Relaxed point defects in LiSiSe2 (P2/c)

Each is one defect in a periodic cell, named by the atoms that it adds and removes. Nearby atoms may have rearranged, and its site needn't be the most stable one. Unless it was free, the lattice is the bulk crystal's, which may come from another functional.

One Si vacancy (Li16Se32Si15, charge +2), loosely relaxed in r2SCAN+rVV10:
63
Lattice="8.5663 -7.6378 -0.0876 -8.5663 -7.6378 0.0876 6.7037 0 -10.84" pbc="T T T"
Li 2.457 -11.034 -10.724
Se 0.265 -9.481 -10.663
Se 4.673 -1.945 -10.662
Se 8.757 -9.735 -10.62
Si 7.641 -7.759 -10.269
Si -0.825 -7.455 -10.222
Si 4.05 -5.879 -8.763
Si 4.018 -13.539 -8.71
Se 3.006 -3.957 -8.37
Li 4.987 -9.846 -8.348
Se 2.853 -7.82 -8.254
Se 11.281 -7.783 -8.342
Se 2.954 -11.617 -8.229
Se 7.278 -4.12 -8.173
Li 0.74 -5.287 -8.142
Li 5.2 -2.198 -8.11
Se 7.254 -7.885 -7.987
Li 9.485 -5.591 -7.982
Se -1.184 -7.722 -7.932
Se 7.036 -11.55 -7.832
Si 6.063 -5.927 -7.651
Si 6.023 -13.527 -7.563
Si 10.924 -7.59 -6.049
Si 2.498 -7.516 -5.988
Se 9.682 -9.526 -5.661
Li -0.664 -11.405 -5.567
Li 3.229 -11.71 -5.483
Se 1.364 -9.47 -5.489
Li 3.393 -3.776 -5.453
Se 5.455 -2.079 -5.496
Se 5.548 -5.762 -5.383
Se 1.508 -5.637 -5.44
Se 1.299 -13.403 -5.267
Li -0.774 -4.343 -5.324
Se -3.079 -5.845 -5.212
Se 4.559 -7.899 -4.934
Si -4.176 -7.873 -4.797
Si 0.661 -9.418 -3.258
Si 0.627 -1.769 -3.315
Se -0.361 -11.379 -2.985
Se 7.827 -7.566 -2.932
Se -0.638 -7.524 -2.904
Li 1.476 -5.483 -2.869
Se -0.461 -3.689 -2.876
Li -2.629 -10.079 -2.752
Li 1.841 -13.08 -2.702
Se 3.923 -10.963 -2.727
Se -4.584 -7.559 -2.523
Se 3.67 -3.721 -2.517
Li 6.142 -9.753 -2.441
Si 2.645 -1.769 -2.176
Se 3.421 -7.128 -2.085
Si 2.583 -9.314 -1.992
Si -1.045 -7.825 -0.641
Si 7.561 -7.748 -0.617
Se -2.151 -5.835 -0.189
Se 6.363 -5.786 -0.22
Se 2.08 -13.24 -0.074
Li -0.048 -11.565 -0.081
Se -2.028 -9.717 -0.067
Se 2.276 -6.027 -0.131
Li -4.176 -3.854 -0.094
Li -0.098 -3.688 -0.132

One Si vacancy (Li16Se32Si15, charge -2), loosely relaxed in r2SCAN+rVV10:
63
Lattice="8.5663 -7.6378 -0.0876 -8.5663 -7.6378 0.0876 6.7037 0 -10.84" pbc="T T T"
Li 11.165 -4.314 -10.802
Li 6.717 -3.748 -10.826
Se 4.725 -13.441 -10.7
Li 6.711 -11.537 -10.71
Se 8.914 -9.422 -10.698
Se 0.343 -9.473 -10.59
Si 7.701 -7.468 -10.279
Si -0.896 -7.519 -10.192
Si 4.008 -5.832 -8.686
Se 2.9 -3.945 -8.285
Se 3.282 -11.682 -8.199
Se 2.793 -7.773 -8.24
Se 11.658 -7.582 -8.232
Si 5.029 -13.338 -8.136
Se 6.773 -11.681 -8.058
Li 5.025 -9.748 -8.133
Li 0.375 -5.407 -8.145
Li 9.673 -5.399 -8.116
Li 5.023 -1.971 -8.134
Se 7.253 -7.781 -8.017
Se -1.607 -7.583 -8.033
Se 7.158 -3.954 -7.974
Si 6.044 -5.837 -7.574
Si 10.948 -7.518 -6.073
Si 2.346 -7.471 -5.976
Se 9.71 -9.474 -5.676
Se 5.333 -13.445 -5.568
Se 1.136 -9.428 -5.559
Li 3.35 -11.534 -5.541
Li -1.104 -4.337 -5.458
Li 7.644 -3.83 -5.464
Se 5.406 -9.599 -5.44
Se 1.331 -5.6 -5.387
Li 3.334 -3.753 -5.442
Se 5.386 -2.015 -5.427
Se 1.296 -13.309 -5.344
Se 5.514 -5.765 -5.306
Si 4.361 -7.763 -4.865
Si -4.204 -7.761 -4.768
Si 0.666 -9.367 -3.287
Si 0.675 -1.77 -3.321
Se 7.945 -7.517 -2.953
Se -0.395 -11.282 -2.866
Se -0.398 -3.699 -2.931
Li 5.989 -9.899 -2.76
Se -0.594 -7.457 -2.843
Li 1.67 -13.119 -2.714
Li -2.645 -9.893 -2.662
Li 1.672 -5.476 -2.712
Se 3.74 -11.28 -2.559
Se 3.93 -7.452 -2.584
Se -4.589 -7.523 -2.474
Se 3.744 -3.702 -2.495
Si 2.678 -9.366 -2.13
Si 2.674 -1.77 -2.108
Si 7.555 -7.76 -0.662
Si -1.011 -7.768 -0.56
Se 2.054 -13.309 -0.081
Se -2.166 -5.771 -0.114
Se -2.054 -9.605 0.019
Se 2.016 -5.601 -0.034
Li -4.309 -3.857 0.042
Se -2.044 -2.01 -0.002

One Si vacancy (Li16Se32Si15, charge -4), relaxed in r2SCAN+rVV10:
63
Lattice="8.5663 -7.6378 -0.0876 -8.5663 -7.6378 0.0876 6.7037 0 -10.84" pbc="T T T"
Se 0.436 -9.542 -10.657
Se 8.893 -9.438 -10.707
Li 11.126 -4.684 -10.731
Li 6.707 -3.658 -10.71
Se 4.701 -1.88 -10.669
Li 6.748 -11.565 -10.629
Si 7.691 -7.488 -10.265
Si -0.736 -7.565 -10.153
Si 4.006 -5.807 -8.68
Se 10.97 -7.754 -8.292
Se 2.81 -3.979 -8.347
Se 3.189 -11.565 -8.226
Se 2.904 -7.803 -8.221
Li 0.37 -5.413 -8.238
Si 5.025 -13.167 -8.121
Li 5.027 -9.753 -8.129
Li 5.011 -0.775 -8.137
Se 6.864 -11.573 -8.026
Se -0.941 -7.751 -7.972
Se 7.14 -7.809 -8.026
Li 9.679 -5.404 -8.027
Se 7.233 -3.982 -7.922
Si 6.039 -5.81 -7.577
Si 10.784 -7.559 -6.109
Si 2.363 -7.486 -5.981
Li 3.313 -11.556 -5.619
Se 9.611 -9.534 -5.613
Se 1.145 -9.426 -5.558
Li 3.344 -3.651 -5.559
Se 5.349 -1.875 -5.609
Li -1.062 -4.689 -5.522
Se 5.441 -9.584 -5.394
Se 1.388 -5.593 -5.381
Li 7.739 -4.14 -5.438
Se 1.262 -13.3 -5.266
Se 5.487 -5.74 -5.306
Se 5.228 -13.318 -5.248
Si 4.367 -7.765 -4.856
Si -4.307 -7.69 -4.846
Si 0.673 -9.358 -3.302
Si 0.662 -1.897 -3.273
Se -0.432 -11.236 -2.882
Se 8.013 -7.619 -2.902
Li -2.692 -9.829 -2.753
Se -0.573 -7.444 -2.847
Se -0.452 -3.785 -2.832
Li 1.657 -13.148 -2.71
Li 6.031 -9.839 -2.666
Li 1.674 -5.487 -2.711
Se 3.766 -11.248 -2.563
Se 3.92 -7.457 -2.576
Se 3.807 -3.791 -2.594
Se -4.652 -7.628 -2.528
Si 2.694 -1.902 -2.155
Si 2.666 -9.369 -2.125
Si -1.007 -7.769 -0.565
Si 7.659 -7.695 -0.589
Se -1.871 -13.323 -0.175
Se 2.091 -13.309 -0.157
Se -2.133 -5.75 -0.108
Se -2.079 -9.591 -0.027
Se 1.971 -5.602 -0.038
Li -4.379 -4.142 -0.001

One Si vacancy (Li16Se32Si15, charge +1, atomic moments summing to 0.7 μB), loosely relaxed in r2SCAN+rVV10:
63
Lattice="8.5663 -7.6378 -0.0876 -8.5663 -7.6378 0.0876 6.7037 0 -10.84" pbc="T T T"
Li 2.459 -11.108 -10.742
Se 8.783 -9.641 -10.689
Se 0.293 -9.453 -10.668
Se 4.69 -1.996 -10.696
Si 7.706 -7.611 -10.282
Si -0.851 -7.457 -10.226
Si 4.026 -13.52 -8.723
Si 4.112 -5.862 -8.707
Li 5.098 -9.823 -8.337
Se 11.306 -7.768 -8.344
Se 2.972 -3.983 -8.327
Se 2.985 -11.591 -8.235
Li 9.419 -5.495 -8.164
Se 7.281 -3.954 -8.194
Se 3.013 -7.865 -8.121
Li 0.729 -5.32 -8.123
Li 5.136 -2.187 -8.111
Se 7.303 -7.776 -7.993
Se -1.2 -7.709 -7.931
Se 7.095 -11.536 -7.77
Si 6.029 -13.494 -7.574
Si 6.131 -5.786 -7.608
Si 10.886 -7.563 -6.058
Si 2.469 -7.597 -5.891
Se 9.675 -9.519 -5.681
Se 1.159 -9.482 -5.56
Li 7.67 -3.916 -5.58
Li 3.142 -11.64 -5.478
Li 3.502 -3.846 -5.49
Se 5.441 -2.006 -5.498
Se 1.551 -5.666 -5.382
Se 5.657 -5.582 -5.412
Se 1.262 -13.369 -5.321
Se -3.121 -5.798 -5.231
Li -0.776 -4.568 -5.245
Si -4.215 -7.825 -4.807
Se 4.413 -8.134 -4.717
Si 0.637 -9.442 -3.292
Si 0.633 -1.779 -3.335
Se -0.401 -11.38 -2.941
Se 7.82 -7.587 -2.946
Se -0.639 -7.54 -2.873
Se -0.42 -3.713 -2.877
Li 1.587 -5.488 -2.765
Li 1.779 -13.112 -2.725
Se 3.856 -11.154 -2.678
Li -2.622 -9.975 -2.74
Li 6.104 -9.898 -2.461
Se -4.618 -7.528 -2.532
Se 3.612 -7.308 -2.484
Se 3.714 -3.692 -2.535
Si 2.647 -1.763 -2.185
Si 2.606 -9.38 -2.091
Si -1.007 -7.802 -0.592
Si 7.545 -7.778 -0.635
Li -0.042 -11.521 -0.155
Se -2.189 -5.848 -0.156
Se 6.349 -5.807 -0.24
Se 2.035 -13.231 -0.071
Li 4.327 -11.412 -0.097
Se 2.238 -5.891 -0.149
Li 0.014 -3.803 -0.072
Se -2.008 -9.693 -0.023

One Si vacancy (Li16Se32Si15, charge -1, atomic moments summing to 0.6 μB), loosely relaxed in r2SCAN+rVV10:
63
Lattice="8.5663 -7.6378 -0.0876 -8.5663 -7.6378 0.0876 6.7037 0 -10.84" pbc="T T T"
Se 8.713 -13.255 -10.836
Li 6.632 -11.477 -10.786
Se 4.625 -9.608 -10.797
Li 11.126 -4.348 -10.796
Li 6.713 -3.747 -10.833
Se 4.715 -13.452 -10.684
Se 8.917 -9.418 -10.703
Se 0.352 -9.45 -10.583
Si 7.7 -7.47 -10.291
Si -0.907 -7.516 -10.189
Si 4.011 -5.834 -8.692
Se 2.914 -3.94 -8.281
Se 2.765 -7.757 -8.238
Se 11.691 -7.614 -8.242
Li 9.549 -5.458 -8.189
Si 5.04 -13.49 -8.132
Se 3.343 -11.756 -8.135
Se 6.714 -11.737 -8.111
Li 5.036 -9.658 -8.118
Li 0.481 -5.449 -8.078
Li 5.025 -2.042 -8.14
Se 7.286 -7.754 -8.02
Se -1.63 -7.623 -8.023
Se 7.142 -3.941 -7.981
Si 6.039 -5.831 -7.569
Si 10.965 -7.514 -6.076
Si 2.343 -7.474 -5.969
Se 9.705 -9.449 -5.686
Se 5.351 -13.458 -5.579
Se 1.137 -9.43 -5.553
Li 3.44 -11.474 -5.451
Se 5.432 -9.588 -5.454
Li -1.067 -4.361 -5.472
Li 7.63 -3.824 -5.457
Se 1.347 -13.25 -5.435
Se 1.324 -5.601 -5.377
Li 3.326 -3.751 -5.445
Se 5.379 -2.02 -5.4
Se 5.519 -5.753 -5.302
Si 4.371 -7.752 -4.874
Si -4.198 -7.762 -4.751
Si 0.663 -9.363 -3.28
Si 0.678 -1.759 -3.326
Se 7.971 -7.488 -2.962
Se -0.389 -11.288 -2.856
Se -0.399 -3.685 -2.946
Li 5.98 -9.905 -2.792
Se -0.624 -7.471 -2.83
Li 1.666 -13.088 -2.718
Li 1.671 -5.457 -2.715
Se 3.732 -11.284 -2.566
Li -2.634 -9.896 -2.629
Se 3.949 -7.457 -2.593
Se -4.611 -7.496 -2.464
Se 3.745 -3.688 -2.489
Si 2.681 -9.359 -2.136
Si 2.672 -1.76 -2.106
Si 7.551 -7.76 -0.676
Si -1.03 -7.766 -0.546
Se -2.178 -5.766 -0.12
Se 2.009 -5.596 -0.05
Li -4.296 -3.855 0.035
Se -2.04 -2.014 -0.035

One Si vacancy (Li16Se32Si15, charge -3, atomic moments summing to 0.6 μB), loosely relaxed in r2SCAN+rVV10:
63
Lattice="8.5663 -7.6378 -0.0876 -8.5663 -7.6378 0.0876 6.7037 0 -10.84" pbc="T T T"
Se 4.803 -13.366 -10.815
Li 11.119 -4.499 -10.808
Li 6.716 -3.703 -10.767
Se 4.678 -1.944 -10.778
Li 6.734 -11.513 -10.723
Se 8.899 -9.431 -10.707
Se 0.416 -9.509 -10.649
Si 7.702 -7.473 -10.279
Si -0.798 -7.563 -10.141
Si 4.003 -5.802 -8.676
Se 11.247 -7.724 -8.292
Se 2.856 -3.941 -8.329
Se 3.21 -11.551 -8.205
Se 2.829 -7.768 -8.243
Li 0.358 -5.438 -8.187
Si 5.049 -13.038 -8.136
Li 5.027 -9.689 -8.132
Li 9.71 -5.441 -8.077
Li 4.998 -1.554 -8.136
Se 6.865 -11.544 -8.048
Se 7.212 -7.776 -8.023
Se -1.235 -7.705 -7.981
Se 7.206 -3.95 -7.931
Si 6.049 -5.804 -7.587
Si 10.85 -7.567 -6.128
Si 2.348 -7.47 -5.985
Se 9.639 -9.509 -5.605
Se 1.14 -9.42 -5.566
Li 3.332 -11.524 -5.535
Li 3.337 -3.702 -5.493
Se 5.369 -1.948 -5.498
Se 5.262 -13.376 -5.441
Se 5.415 -9.579 -5.41
Se 1.355 -5.591 -5.38
Li -1.057 -4.503 -5.443
Li 7.742 -4.175 -5.429
Se 1.289 -13.318 -5.306
Se 5.487 -5.749 -5.318
Si 4.351 -7.757 -4.851
Si -4.279 -7.728 -4.828
Si 0.669 -9.365 -3.303
Si 0.652 -1.834 -3.269
Se -0.41 -11.263 -2.869
Se 7.973 -7.555 -2.911
Se -0.585 -7.453 -2.851
Se -0.439 -3.749 -2.858
Li 1.664 -13.145 -2.71
Li 6.004 -9.855 -2.707
Li -2.668 -9.846 -2.717
Li 1.672 -5.472 -2.71
Se 3.743 -11.268 -2.567
Se 3.93 -7.456 -2.567
Se 3.779 -3.75 -2.559
Se -4.612 -7.562 -2.509
Si 2.668 -9.368 -2.128
Si 2.697 -1.83 -2.15
Si -1.007 -7.757 -0.569
Si 7.626 -7.723 -0.6
Se 2.069 -13.317 -0.114
Se -2.141 -5.746 -0.104
Se -2.067 -9.583 -0.012
Se 1.999 -5.597 -0.038
Li -4.384 -4.153 0.001

One Se vacancy (Li16Se31Si16, charge +2), loosely relaxed in r2SCAN+rVV10:
63
Lattice="8.5663 -7.6378 -0.0876 -8.5663 -7.6378 0.0876 6.7037 0 -10.84" pbc="T T T"
Li 2.409 -11.435 -10.771
Se 8.903 -9.493 -10.765
Se 8.737 -5.633 -10.751
Li 6.698 -3.817 -10.752
Se 4.665 -2.001 -10.691
Se 0.317 -9.461 -10.633
Si 7.705 -7.526 -10.283
Si -0.825 -7.46 -10.215
Si 4.039 -13.519 -8.681
Si 4.003 -5.879 -8.697
Li 5.086 -9.846 -8.409
Se 2.809 -7.88 -8.398
Li 0.612 -5.263 -8.403
Se 11.303 -7.756 -8.329
Se 2.862 -4.01 -8.293
Se 3.012 -11.574 -8.219
Li 9.329 -5.36 -8.106
Li 4.978 -2.19 -8.102
Se 7.203 -7.848 -8.014
Se 7.074 -3.971 -7.965
Se -1.112 -7.659 -7.901
Se 7.103 -11.52 -7.796
Si 6.018 -5.893 -7.564
Si 6.053 -13.489 -7.546
Si 2.379 -7.819 -6.179
Si 10.882 -7.516 -6.052
Se 1.137 -9.621 -5.596
Se 9.711 -9.502 -5.631
Li 3.168 -11.747 -5.491
Se 5.401 -1.937 -5.519
Li -1.123 -11.237 -5.385
Li 3.388 -3.528 -5.383
Se 1.184 -13.364 -5.349
Li -0.709 -4.25 -5.283
Se 5.76 -5.919 -5.24
Se -3.063 -5.768 -5.2
Se 1.782 -5.815 -5.214
Si -4.224 -7.753 -4.771
Si 3.848 -6.99 -4.691
Si 0.676 -9.378 -3.305
Si 0.666 -1.777 -3.274
Se -0.368 -11.307 -2.924
Se 7.902 -7.569 -2.883
Se -0.569 -7.464 -2.876
Se -0.395 -3.709 -2.854
Li 1.753 -13.119 -2.78
Se 3.87 -11.171 -2.773
Li -2.631 -9.935 -2.717
Se 3.723 -3.691 -2.575
Li 6.098 -9.852 -2.47
Se -4.595 -7.508 -2.492
Se 3.974 -7.413 -2.471
Li 1.636 -5.452 -2.429
Si 2.698 -9.354 -2.189
Si 2.678 -1.754 -2.146
Si -0.995 -7.784 -0.595
Si 7.561 -7.794 -0.587
Se 2.005 -13.22 -0.156
Se 6.397 -5.798 -0.189
Li -0.004 -11.438 -0.138
Se -2.036 -9.662 -0.073
Se -2.151 -5.801 -0.11
Li -4.273 -3.928 -0.081

One Se vacancy (Li16Se31Si16, charge -2), relaxed in r2SCAN+rVV10:
63
Lattice="8.5663 -7.6378 -0.0876 -8.5663 -7.6378 0.0876 6.7037 0 -10.84" pbc="T T T"
Se 4.742 -9.62 -10.755
Se 8.967 -9.57 -10.815
Se 4.691 -2.014 -10.815
Se 0.331 -9.433 -10.647
Li 6.702 -3.991 -10.607
Si -0.865 -7.47 -10.24
Si 7.9 -7.567 -9.797
Si 4.014 -13.499 -8.723
Si 4.228 -5.858 -8.584
Se 11.334 -7.762 -8.351
Se 2.896 -11.604 -8.337
Li 9.151 -5.267 -8.348
Se 3.02 -3.949 -8.283
Li 4.817 -9.772 -8.184
Se 2.696 -7.673 -8.231
Li 0.848 -5.377 -8.101
Li 5.042 -2.207 -8.132
Se 7.106 -11.573 -7.999
Se -1.298 -7.756 -7.967
Se 7.015 -3.976 -7.94
Si 6.031 -13.483 -7.594
Si 6.285 -6.192 -7.466
Si 10.89 -7.449 -6.084
Si 2.299 -7.466 -5.962
Se 9.677 -9.405 -5.674
Se 5.416 -9.488 -5.631
Se 1.09 -9.43 -5.574
Li 7.609 -11.446 -5.498
Li 3.274 -3.829 -5.548
Se 5.376 -1.968 -5.482
Se 1.319 -13.222 -5.396
Li 3.366 -11.376 -5.445
Li 7.533 -4.026 -5.449
Se 1.247 -5.611 -5.348
Se 5.295 -5.638 -5.257
Se -3.037 -5.78 -5.238
Si 4.338 -7.686 -4.883
Si -4.225 -7.763 -4.809
Si 0.702 -9.403 -3.287
Si 0.652 -1.734 -3.308
Se -0.406 -11.309 -2.88
Se 7.951 -7.468 -2.945
Se -0.448 -3.628 -2.919
Li 5.934 -9.811 -2.831
Li 1.691 -13.102 -2.747
Se 3.834 -11.386 -2.699
Se -0.478 -7.506 -2.678
Li 1.612 -5.518 -2.697
Se 3.993 -7.587 -2.592
Se 3.758 -3.643 -2.584
Li -2.57 -9.804 -2.542
Se -4.632 -7.48 -2.525
Si 2.728 -9.498 -2.197
Si 2.67 -1.751 -2.159
Si 7.545 -7.783 -0.664
Si -0.742 -7.786 -0.316
Se 6.386 -5.791 -0.235
Se 2.015 -13.245 -0.085
Se -2.092 -5.852 -0.053
Se 1.984 -5.695 -0.116
Li 4.022 -4.182 -0.079
Li 4.268 -11.404 -0.044
Li 0.064 -11.343 -0.032

One Se vacancy (Li16Se31Si16, charge -4), loosely relaxed in r2SCAN+rVV10:
63
Lattice="8.5663 -7.6378 -0.0876 -8.5663 -7.6378 0.0876 6.7037 0 -10.84" pbc="T T T"
Se 8.786 -13.235 -10.789
Li 6.752 -11.353 -10.76
Se 4.714 -9.592 -10.795
Li 11.106 -11.041 -10.686
Se 8.794 -9.355 -10.636
Se 0.385 -9.392 -10.418
Li 6.846 -3.875 -10.441
Si 7.604 -7.256 -10.211
Si -0.847 -7.439 -10.099
Si 4.023 -13.469 -8.763
Si 4.552 -6.081 -8.694
Se 11.353 -7.595 -8.523
Se 2.939 -11.533 -8.339
Se 3.397 -4.147 -8.278
Se 2.867 -7.746 -8.194
Li 4.823 -9.729 -8.115
Li 0.974 -5.2 -8.056
Li 4.701 -1.824 -8.13
Se 7.419 -4.443 -7.953
Se 7.068 -11.593 -7.935
Se -1.378 -7.766 -7.865
Si 6.762 -6.74 -7.914
Li 9.686 -5.618 -7.861
Si 5.951 -13.472 -7.524
Se 9.707 -9.686 -6.724
Si 2.338 -7.514 -5.942
Li 7.607 -10.457 -5.708
Li 3.216 -3.875 -5.688
Se 1.144 -9.512 -5.586
Li 3.264 -11.552 -5.538
Se 5.222 -9.612 -5.476
Se 1.166 -5.692 -5.479
Se 5.333 -2.039 -5.529
Li 7.567 -4.844 -5.402
Si 10.37 -8.113 -5.311
Se 1.32 -13.511 -5.233
Se -3.319 -5.887 -5.223
Se 5.197 -5.665 -5.167
Si -4.443 -7.949 -4.781
Si 4.325 -7.663 -4.795
Si 0.656 -9.412 -3.332
Si 0.831 -1.386 -3.251
Se -0.337 -3.316 -3.215
Se -0.431 -11.302 -2.881
Se -0.658 -7.544 -2.949
Li 1.494 -5.181 -2.948
Li 5.895 -9.839 -2.79
Se 7.974 -7.279 -2.792
Li -2.64 -9.793 -2.721
Li 1.62 -13.039 -2.618
Se 4.001 -7.612 -2.49
Se 3.69 -3.553 -2.536
Se 3.715 -11.319 -2.395
Se -4.453 -7.528 -2.429
Si 2.61 -9.393 -2.055
Si 2.701 -1.641 -1.933
Si -0.968 -7.734 -0.635
Si 7.581 -7.678 -0.58
Se 1.909 -5.567 -0.456
Se -2.03 -13.253 -0.158
Se -2.217 -5.836 -0.209
Li 4.046 -4.269 -0.07
Se -1.873 -2.01 0.004

One Se vacancy (Li16Se31Si16, charge +1, atomic moments summing to 0.5 μB), relaxed in r2SCAN+rVV10:
63
Lattice="8.5663 -7.6378 -0.0876 -8.5663 -7.6378 0.0876 6.7037 0 -10.84" pbc="T T T"
Se 8.974 -9.49 -10.826
Li 6.704 -3.819 -10.736
Se 4.689 -1.979 -10.679
Se 0.349 -9.441 -10.604
Si 7.756 -7.541 -10.414
Si -0.796 -7.449 -10.149
Si 4.022 -13.522 -8.677
Si 4.087 -5.89 -8.644
Li 4.988 -9.806 -8.401
Se 11.289 -7.765 -8.335
Se 2.966 -3.994 -8.303
Se 2.964 -11.59 -8.247
Se 7.322 -7.859 -8.168
Se 2.879 -7.824 -8.22
Li 9.33 -5.41 -8.186
Li 0.648 -5.224 -8.123
Li 5.013 -2.201 -8.092
Se 7.151 -3.968 -7.971
Se -1.151 -7.677 -7.856
Se 6.993 -11.481 -7.828
Si 6.155 -5.932 -7.592
Si 6.03 -13.49 -7.545
Si 10.864 -7.519 -6.055
Si 2.347 -7.482 -5.993
Se 1.255 -9.483 -5.594
Se 9.631 -9.461 -5.624
Li 3.174 -11.686 -5.492
Se 5.322 -2.054 -5.5
Se 1.232 -13.328 -5.352
Se 1.202 -5.647 -5.415
Li 7.368 -3.874 -5.406
Li 3.122 -3.667 -5.371
Se 6.241 -6.459 -5.337
Li -0.914 -4.19 -5.291
Se -3.108 -5.825 -5.207
Si -4.252 -7.827 -4.78
Si 4.056 -6.699 -4.654
Si 0.705 -9.359 -3.343
Si 0.655 -1.756 -3.253
Se -0.326 -11.291 -2.908
Se -0.613 -7.49 -2.911
Se -0.507 -3.623 -2.85
Se 3.875 -11.224 -2.792
Se 8.039 -7.474 -2.789
Li 1.755 -13.114 -2.715
Li -2.618 -9.948 -2.704
Li 1.522 -5.388 -2.682
Se 3.704 -3.699 -2.58
Li 5.995 -9.734 -2.455
Se -4.61 -7.521 -2.502
Se 4.104 -7.491 -2.484
Si 2.745 -9.361 -2.251
Si 2.674 -1.766 -2.127
Si -0.989 -7.805 -0.631
Si 7.603 -7.773 -0.529
Se 6.418 -5.785 -0.173
Li -0.005 -11.412 -0.096
Se -2.066 -9.652 -0.066
Se -2.097 -5.806 -0.077
Se 2.009 -5.619 -0.084
Li -4.261 -4.068 -0.096
Se 2.023 -13.191 -0.039
Li 4.214 -3.949 -0.045

One Se vacancy (Li16Se31Si16, charge -1, atomic moments summing to 0.5 μB), relaxed in r2SCAN+rVV10:
63
Lattice="8.5663 -7.6378 -0.0876 -8.5663 -7.6378 0.0876 6.7037 0 -10.84" pbc="T T T"
Li 10.939 -11.324 -10.838
Se 4.696 -9.619 -10.768
Se 4.68 -1.999 -10.787
Se 8.89 -9.456 -10.727
Li 6.683 -3.881 -10.709
Se 0.336 -9.44 -10.64
Si -0.851 -7.469 -10.23
Si 7.718 -7.449 -9.902
Si 4.016 -13.508 -8.704
Si 4.136 -5.877 -8.689
Se 2.92 -11.597 -8.325
Se 11.292 -7.751 -8.344
Li 9.255 -5.259 -8.273
Se 3.017 -3.965 -8.261
Li 4.835 -9.827 -8.173
Se 2.713 -7.712 -8.24
Li 0.808 -5.382 -8.094
Li 5.033 -2.179 -8.13
Se 7.104 -11.597 -7.987
Se -1.276 -7.767 -7.954
Se 7.062 -3.983 -7.971
Si 6.244 -6.122 -7.699
Si 6.034 -13.507 -7.573
Si 10.897 -7.467 -6.064
Si 2.331 -7.476 -5.96
Se 9.679 -9.42 -5.669
Se 5.409 -9.597 -5.607
Se 1.118 -9.437 -5.551
Li 3.373 -3.863 -5.505
Se 5.384 -2.003 -5.486
Se 1.333 -13.232 -5.373
Li 3.366 -11.403 -5.411
Se 5.493 -5.797 -5.403
Li 7.599 -4.022 -5.445
Li -0.939 -3.844 -5.39
Se 1.311 -5.609 -5.347
Se -3.022 -5.811 -5.216
Si 4.38 -7.756 -4.916
Si -4.211 -7.791 -4.804
Si 0.693 -9.378 -3.27
Si 0.659 -1.746 -3.302
Se -0.397 -11.291 -2.863
Se 7.955 -7.486 -2.93
Se -0.432 -3.646 -2.89
Li 5.945 -9.831 -2.786
Li 1.691 -13.094 -2.715
Se -0.517 -7.477 -2.717
Li 1.612 -5.498 -2.703
Se 3.789 -11.317 -2.591
Li -2.6 -9.856 -2.585
Se 4.003 -7.534 -2.622
Se 3.742 -3.678 -2.576
Se -4.612 -7.51 -2.524
Si 2.674 -1.763 -2.154
Si 2.7 -9.407 -2.135
Si 7.555 -7.779 -0.649
Si -0.89 -7.76 -0.403
Se 6.393 -5.79 -0.214
Se 2.03 -13.243 -0.072
Se -2.201 -5.822 -0.141
Se 1.972 -5.645 -0.067
Li 4.105 -4.156 -0.077
Li 0.048 -11.361 -0.009

One Se vacancy (Li16Se31Si16, charge -3, atomic moments summing to 0.5 μB), loosely relaxed in r2SCAN+rVV10:
63
Lattice="8.5663 -7.6378 -0.0876 -8.5663 -7.6378 0.0876 6.7037 0 -10.84" pbc="T T T"
Se 8.801 -13.239 -10.798
Li 6.755 -11.389 -10.755
Se 4.713 -9.602 -10.785
Se 4.831 -2.005 -10.813
Li 11.083 -10.969 -10.696
Se 8.802 -9.34 -10.646
Li 6.903 -3.745 -10.518
Se 0.406 -9.388 -10.437
Si -0.834 -7.438 -10.101
Si 7.619 -7.288 -10.137
Si 4.34 -6.022 -8.751
Si 4.008 -13.486 -8.748
Se 11.348 -7.619 -8.475
Se 2.912 -11.55 -8.325
Se 3.264 -4.094 -8.287
Se 2.851 -7.794 -8.216
Li 4.828 -9.837 -8.133
Li 4.735 -1.815 -8.128
Li 0.868 -5.182 -8.045
Se 7.047 -11.617 -7.938
Se -1.341 -7.774 -7.858
Si 6.521 -6.426 -7.916
Li 9.654 -5.624 -7.888
Se 7.376 -4.299 -7.912
Si 5.946 -13.51 -7.529
Se 9.6 -9.648 -6.742
Si 2.349 -7.522 -5.958
Li 3.259 -3.866 -5.686
Li 3.264 -11.615 -5.552
Li 7.641 -10.632 -5.648
Se 1.131 -9.497 -5.577
Se 5.245 -9.712 -5.502
Se 5.412 -5.886 -5.484
Se 5.308 -2.088 -5.536
Se 1.253 -5.67 -5.45
Si 10.349 -8.112 -5.331
Li 7.648 -4.64 -5.302
Se 1.301 -13.508 -5.241
Se -3.31 -5.929 -5.224
Si 4.352 -7.774 -4.853
Si -4.459 -7.972 -4.811
Si 0.67 -9.372 -3.319
Si 0.832 -1.399 -3.261
Se -0.307 -3.348 -3.148
Se -0.612 -7.498 -2.884
Li 1.518 -5.23 -2.877
Se -0.413 -11.263 -2.84
Li 5.946 -9.852 -2.762
Se 7.972 -7.289 -2.8
Li -2.66 -9.799 -2.729
Li 1.624 -13.035 -2.617
Se 4.032 -7.537 -2.555
Se -4.443 -7.559 -2.46
Se 3.693 -3.602 -2.527
Se 3.724 -11.271 -2.38
Si 2.637 -9.335 -2.076
Si 2.711 -1.664 -1.957
Si -0.964 -7.739 -0.579
Si 7.597 -7.685 -0.583
Se 1.94 -5.579 -0.326
Se -2.244 -5.839 -0.221
Se -2.039 -13.283 -0.142
Li 4.115 -4.243 -0.064
